Relaxed crystal structures

MnAl7Ru8O32 (P-1), relaxed in r2SCAN:
{"group": "P-1", "cell": {"a": 6.985, "b": 6.998, "c": 10.685, "alpha": 71.84, "beta": 72.02, "gamma": 80.01}, "sites": [["Mn", "1a", 0, 0, 0], ["Al", "1b", 0, 0, 0.5], ["Al", "1c", 0, 0.5, 0], ["Al", "1d", 0.5, 0, 0], ["Al", "1e", 0.5, 0.5, 0], ["Al", "1f", 0.5, 0, 0.5], ["Al", "1g", 0, 0.5, 0.5], ["Al", "1h", 0.5, 0.5, 0.5], ["Ru", "2i", 0.2485, 0.7492, 0.2509], ["Ru", "2i", 0.2504, 0.2501, 0.2502], ["Ru", "2i", 0.2503, 0.7468, 0.7496], ["Ru", "2i", 0.2526, 0.2495, 0.7484], ["O", "2i", 0.0216, 0.3333, 0.1714], ["O", "2i", 0.0235, 0.33, 0.6711], ["O", "2i", 0.0724, 0.2702, 0.9267], ["O", "2i", 0.0747, 0.2713, 0.425], ["O", "2i", 0.1689, 0.9768, 0.8282], ["O", "2i", 0.1696, 0.9779, 0.3284], ["O", "2i", 0.228, 0.9255, 0.5751], ["O", "2i", 0.2279, 0.9274, 0.0732], ["O", "2i", 0.2705, 0.5736, 0.4261], ["O", "2i", 0.2712, 0.5718, 0.9253], ["O", "2i", 0.3303, 0.5223, 0.1715], ["O", "2i", 0.3318, 0.5211, 0.6707], ["O", "2i", 0.4262, 0.2286, 0.0749], ["O", "2i", 0.4277, 0.229, 0.5734], ["O", "2i", 0.4785, 0.1696, 0.3286], ["O", "2i", 0.4786, 0.1688, 0.8291]]}

CuAl7Ru8O32 (P-1), relaxed in r2SCAN:
{"group": "P-1", "cell": {"a": 7.004, "b": 7.006, "c": 10.703, "alpha": 71.83, "beta": 71.81, "gamma": 79.86}, "sites": [["Cu", "1a", 0, 0, 0], ["Al", "1b", 0, 0, 0.5], ["Al", "1c", 0, 0.5, 0], ["Al", "1d", 0.5, 0, 0], ["Al", "1e", 0.5, 0.5, 0], ["Al", "1f", 0.5, 0, 0.5], ["Al", "1g", 0, 0.5, 0.5], ["Al", "1h", 0.5, 0.5, 0.5], ["Ru", "2i", 0.2489, 0.2501, 0.2503], ["Ru", "2i", 0.2493, 0.7502, 0.25], ["Ru", "2i", 0.2512, 0.253, 0.7488], ["Ru", "2i", 0.2509, 0.7536, 0.7496], ["O", "2i", 0.0201, 0.8224, 0.1769], ["O", "2i", 0.0228, 0.8307, 0.6708], ["O", "2i", 0.0743, 0.7715, 0.4254], ["O", "2i", 0.0748, 0.7678, 0.9221], ["O", "2i", 0.1707, 0.4769, 0.3294], ["O", "2i", 0.1711, 0.4785, 0.8285], ["O", "2i", 0.2286, 0.4266, 0.0749], ["O", "2i", 0.2287, 0.4274, 0.5742], ["O", "2i", 0.2717, 0.074, 0.4246], ["O", "2i", 0.2818, 0.0787, 0.9207], ["O", "2i", 0.3274, 0.0221, 0.1709], ["O", "2i", 0.3308, 0.024, 0.6697], ["O", "2i", 0.4247, 0.7284, 0.0753], ["O", "2i", 0.4263, 0.7275, 0.5751], ["O", "2i", 0.4763, 0.6694, 0.3294], ["O", "2i", 0.4783, 0.672, 0.8291]]}

Al7Ru8IrO32 (P-1), relaxed in r2SCAN:
{"group": "P-1", "cell": {"a": 6.988, "b": 7.004, "c": 10.72, "alpha": 72.24, "beta": 72.46, "gamma": 79.86}, "sites": [["Al", "1a", 0, 0, 0], ["Al", "1b", 0, 0, 0.5], ["Al", "1c", 0, 0.5, 0], ["Al", "1d", 0.5, 0, 0], ["Al", "1e", 0.5, 0.5, 0], ["Al", "1f", 0.5, 0, 0.5], ["Al", "1g", 0, 0.5, 0.5], ["Ru", "2i", 0.2424, 0.2445, 0.7577], ["Ru", "2i", 0.2479, 0.7514, 0.7518], ["Ru", "2i", 0.2508, 0.251, 0.2498], ["Ru", "2i", 0.2506, 0.7549, 0.246], ["Ir", "1h", 0.5, 0.5, 0.5], ["O", "2i", 0.0201, 0.3298, 0.672], ["O", "2i", 0.0221, 0.3315, 0.1713], ["O", "2i", 0.0684, 0.2689, 0.9303], ["O", "2i", 0.0752, 0.2721, 0.4258], ["O", "2i", 0.1652, 0.9757, 0.8313], ["O", "2i", 0.1706, 0.9793, 0.3279], ["O", "2i", 0.2297, 0.9245, 0.5743], ["O", "2i", 0.2315, 0.9278, 0.072], ["O", "2i", 0.2698, 0.5734, 0.4264], ["O", "2i", 0.2722, 0.5736, 0.9251], ["O", "2i", 0.325, 0.5175, 0.6784], ["O", "2i", 0.33, 0.5233, 0.1714], ["O", "2i", 0.4222, 0.2239, 0.5787], ["O", "2i", 0.4249, 0.229, 0.0763], ["O", "2i", 0.475, 0.1689, 0.8306], ["O", "2i", 0.4791, 0.1697, 0.3295]]}

PdAl7Ru8O32 (P-1), relaxed in r2SCAN:
{"group": "P-1", "cell": {"a": 7.008, "b": 7.014, "c": 10.722, "alpha": 72.03, "beta": 72.08, "gamma": 79.93}, "sites": [["Pd", "1a", 0, 0, 0], ["Al", "1b", 0, 0, 0.5], ["Al", "1c", 0, 0.5, 0], ["Al", "1d", 0.5, 0, 0], ["Al", "1e", 0.5, 0.5, 0], ["Al", "1f", 0.5, 0, 0.5], ["Al", "1g", 0, 0.5, 0.5], ["Al", "1h", 0.5, 0.5, 0.5], ["Ru", "2i", 0.2485, 0.7463, 0.253], ["Ru", "2i", 0.2501, 0.2486, 0.2502], ["Ru", "2i", 0.2509, 0.7482, 0.749], ["Ru", "2i", 0.256, 0.2538, 0.7448], ["O", "2i", 0.0215, 0.3291, 0.1709], ["O", "2i", 0.0236, 0.3315, 0.67], ["O", "2i", 0.0747, 0.2708, 0.4244], ["O", "2i", 0.0798, 0.2817, 0.9195], ["O", "2i", 0.1695, 0.9769, 0.3293], ["O", "2i", 0.1765, 0.9825, 0.8207], ["O", "2i", 0.2286, 0.9256, 0.5751], ["O", "2i", 0.2362, 0.9241, 0.0764], ["O", "2i", 0.2704, 0.5727, 0.4269], ["O", "2i", 0.2705, 0.5758, 0.9252], ["O", "2i", 0.3298, 0.5203, 0.1722], ["O", "2i", 0.3334, 0.5237, 0.6695], ["O", "2i", 0.4253, 0.2293, 0.0749], ["O", "2i", 0.4296, 0.2305, 0.5713], ["O", "2i", 0.4781, 0.169, 0.3288], ["O", "2i", 0.4796, 0.1711, 0.8274]]}

MnAl7Ru8O32 (P-1), relaxed in HSE06:
{"group": "P-1", "cell": {"a": 6.975, "b": 6.977, "c": 10.67, "alpha": 71.78, "beta": 71.87, "gamma": 79.89}, "sites": [["Mn", "1a", 0, 0, 0], ["Al", "1b", 0, 0, 0.5], ["Al", "1c", 0, 0.5, 0], ["Al", "1d", 0.5, 0, 0], ["Al", "1e", 0.5, 0.5, 0], ["Al", "1f", 0.5, 0, 0.5], ["Al", "1g", 0, 0.5, 0.5], ["Al", "1h", 0.5, 0.5, 0.5], ["Ru", "2i", 0.2489, 0.7486, 0.2514], ["Ru", "2i", 0.2504, 0.25, 0.2501], ["Ru", "2i", 0.2504, 0.7465, 0.7494], ["Ru", "2i", 0.2525, 0.2498, 0.7485], ["O", "2i", 0.0211, 0.3315, 0.1724], ["O", "2i", 0.0232, 0.3276, 0.672], ["O", "2i", 0.0726, 0.2682, 0.9272], ["O", "2i", 0.076, 0.2714, 0.424], ["O", "2i", 0.1704, 0.9765, 0.8293], ["O", "2i", 0.1715, 0.9785, 0.3282], ["O", "2i", 0.228, 0.9247, 0.5768], ["O", "2i", 0.2278, 0.9257, 0.0747], ["O", "2i", 0.2695, 0.5767, 0.4231], ["O", "2i", 0.2716, 0.5724, 0.9235], ["O", "2i", 0.3281, 0.5218, 0.1717], ["O", "2i", 0.3307, 0.523, 0.6697], ["O", "2i", 0.4244, 0.2287, 0.0762], ["O", "2i", 0.4273, 0.2311, 0.5733], ["O", "2i", 0.479, 0.1709, 0.3275], ["O", "2i", 0.4803, 0.1717, 0.8283]]}

Al7CrRu8O32 (P-1), relaxed in r2SCAN:
{"group": "P-1", "cell": {"a": 6.985, "b": 6.997, "c": 10.699, "alpha": 71.85, "beta": 72.08, "gamma": 80.07}, "sites": [["Al", "1a", 0, 0, 0], ["Al", "1b", 0, 0, 0.5], ["Al", "1c", 0, 0.5, 0], ["Al", "1d", 0.5, 0, 0], ["Al", "1e", 0.5, 0.5, 0], ["Al", "1f", 0.5, 0, 0.5], ["Al", "1g", 0, 0.5, 0.5], ["Cr", "1h", 0.5, 0.5, 0.5], ["Ru", "2i", 0.2476, 0.2506, 0.7527], ["Ru", "2i", 0.2491, 0.7523, 0.751], ["Ru", "2i", 0.2503, 0.2495, 0.2498], ["Ru", "2i", 0.2498, 0.7511, 0.2487], ["O", "2i", 0.0221, 0.3313, 0.6713], ["O", "2i", 0.0226, 0.3298, 0.1707], ["O", "2i", 0.0726, 0.2711, 0.9266], ["O", "2i", 0.075, 0.2714, 0.4251], ["O", "2i", 0.168, 0.9791, 0.8295], ["O", "2i", 0.1696, 0.9773, 0.3286], ["O", "2i", 0.2292, 0.9274, 0.5746], ["O", "2i", 0.2297, 0.9268, 0.0733], ["O", "2i", 0.2715, 0.5733, 0.4267], ["O", "2i", 0.2713, 0.5751, 0.9258], ["O", "2i", 0.328, 0.5228, 0.6752], ["O", "2i", 0.3305, 0.5219, 0.1717], ["O", "2i", 0.4253, 0.2286, 0.0751], ["O", "2i", 0.4271, 0.231, 0.5735], ["O", "2i", 0.4773, 0.17, 0.8288], ["O", "2i", 0.4785, 0.1666, 0.3288]]}

CoAl7Ru8O32 (P-1), relaxed in r2SCAN:
{"group": "P-1", "cell": {"a": 6.99, "b": 6.992, "c": 10.675, "alpha": 71.84, "beta": 71.88, "gamma": 80}, "sites": [["Co", "1a", 0, 0, 0], ["Al", "1b", 0, 0, 0.5], ["Al", "1c", 0, 0.5, 0], ["Al", "1d", 0.5, 0, 0], ["Al", "1e", 0.5, 0.5, 0], ["Al", "1f", 0.5, 0, 0.5], ["Al", "1g", 0, 0.5, 0.5], ["Al", "1h", 0.5, 0.5, 0.5], ["Ru", "2i", 0.2482, 0.75, 0.2501], ["Ru", "2i", 0.2492, 0.749, 0.7507], ["Ru", "2i", 0.2509, 0.2489, 0.7503], ["Ru", "2i", 0.2506, 0.2498, 0.2501], ["O", "2i", 0.0224, 0.3316, 0.1709], ["O", "2i", 0.0232, 0.3304, 0.6712], ["O", "2i", 0.0746, 0.2714, 0.4253], ["O", "2i", 0.0756, 0.2722, 0.9247], ["O", "2i", 0.1694, 0.9778, 0.3289], ["O", "2i", 0.1702, 0.9785, 0.8284], ["O", "2i", 0.2272, 0.9258, 0.0745], ["O", "2i", 0.2281, 0.9258, 0.5753], ["O", "2i", 0.2709, 0.573, 0.9259], ["O", "2i", 0.2711, 0.5743, 0.4253], ["O", "2i", 0.3304, 0.5217, 0.1713], ["O", "2i", 0.3309, 0.522, 0.6714], ["O", "2i", 0.4263, 0.2281, 0.0746], ["O", "2i", 0.4265, 0.2285, 0.5746], ["O", "2i", 0.4784, 0.1695, 0.3285], ["O", "2i", 0.4797, 0.1692, 0.8291]]}

NiAl7Ru8O32 (P-1), relaxed in r2SCAN:
{"group": "P-1", "cell": {"a": 6.991, "b": 6.999, "c": 10.688, "alpha": 71.91, "beta": 71.79, "gamma": 80.12}, "sites": [["Ni", "1a", 0, 0, 0], ["Al", "1b", 0, 0, 0.5], ["Al", "1c", 0, 0.5, 0], ["Al", "1d", 0.5, 0, 0], ["Al", "1e", 0.5, 0.5, 0], ["Al", "1f", 0.5, 0, 0.5], ["Al", "1g", 0, 0.5, 0.5], ["Al", "1h", 0.5, 0.5, 0.5], ["Ru", "2i", 0.2487, 0.2528, 0.7489], ["Ru", "2i", 0.2499, 0.2507, 0.2503], ["Ru", "2i", 0.2498, 0.7533, 0.7499], ["Ru", "2i", 0.2516, 0.7508, 0.2496], ["O", "2i", 0.022, 0.8318, 0.6714], ["O", "2i", 0.0229, 0.8285, 0.1732], ["O", "2i", 0.0751, 0.7715, 0.4251], ["O", "2i", 0.076, 0.7676, 0.9235], ["O", "2i", 0.1686, 0.4779, 0.8287], ["O", "2i", 0.1697, 0.4781, 0.3288], ["O", "2i", 0.2273, 0.4261, 0.575], ["O", "2i", 0.2289, 0.4263, 0.075], ["O", "2i", 0.2672, 0.0745, 0.9259], ["O", "2i", 0.2711, 0.075, 0.4251], ["O", "2i", 0.3313, 0.0236, 0.6705], ["O", "2i", 0.334, 0.0219, 0.1711], ["O", "2i", 0.4264, 0.7278, 0.5738], ["O", "2i", 0.4288, 0.7299, 0.0743], ["O", "2i", 0.4778, 0.6697, 0.8287], ["O", "2i", 0.4785, 0.6686, 0.3286]]}

Al7RhRu8O32 (P-1), relaxed in r2SCAN:
{"group": "P-1", "cell": {"a": 6.994, "b": 7.019, "c": 10.712, "alpha": 71.94, "beta": 72.17, "gamma": 79.93}, "sites": [["Al", "1a", 0, 0, 0], ["Al", "1b", 0, 0, 0.5], ["Al", "1c", 0, 0.5, 0], ["Al", "1d", 0.5, 0, 0], ["Al", "1e", 0.5, 0.5, 0], ["Al", "1f", 0.5, 0, 0.5], ["Al", "1g", 0, 0.5, 0.5], ["Rh", "1h", 0.5, 0.5, 0.5], ["Ru", "2i", 0.2454, 0.2476, 0.7544], ["Ru", "2i", 0.2488, 0.752, 0.7513], ["Ru", "2i", 0.2502, 0.2506, 0.2497], ["Ru", "2i", 0.2512, 0.7527, 0.2475], ["O", "2i", 0.0206, 0.3302, 0.6714], ["O", "2i", 0.0225, 0.33, 0.1705], ["O", "2i", 0.0717, 0.2709, 0.9268], ["O", "2i", 0.0747, 0.2713, 0.4254], ["O", "2i", 0.1669, 0.9775, 0.8299], ["O", "2i", 0.1704, 0.9789, 0.3278], ["O", "2i", 0.229, 0.9237, 0.5746], ["O", "2i", 0.2298, 0.9278, 0.0723], ["O", "2i", 0.268, 0.5748, 0.4257], ["O", "2i", 0.271, 0.5747, 0.9259], ["O", "2i", 0.3239, 0.5189, 0.6795], ["O", "2i", 0.3301, 0.5232, 0.1715], ["O", "2i", 0.4214, 0.2173, 0.5802], ["O", "2i", 0.4253, 0.2294, 0.0758], ["O", "2i", 0.4763, 0.1684, 0.8306], ["O", "2i", 0.4785, 0.1712, 0.3292]]}
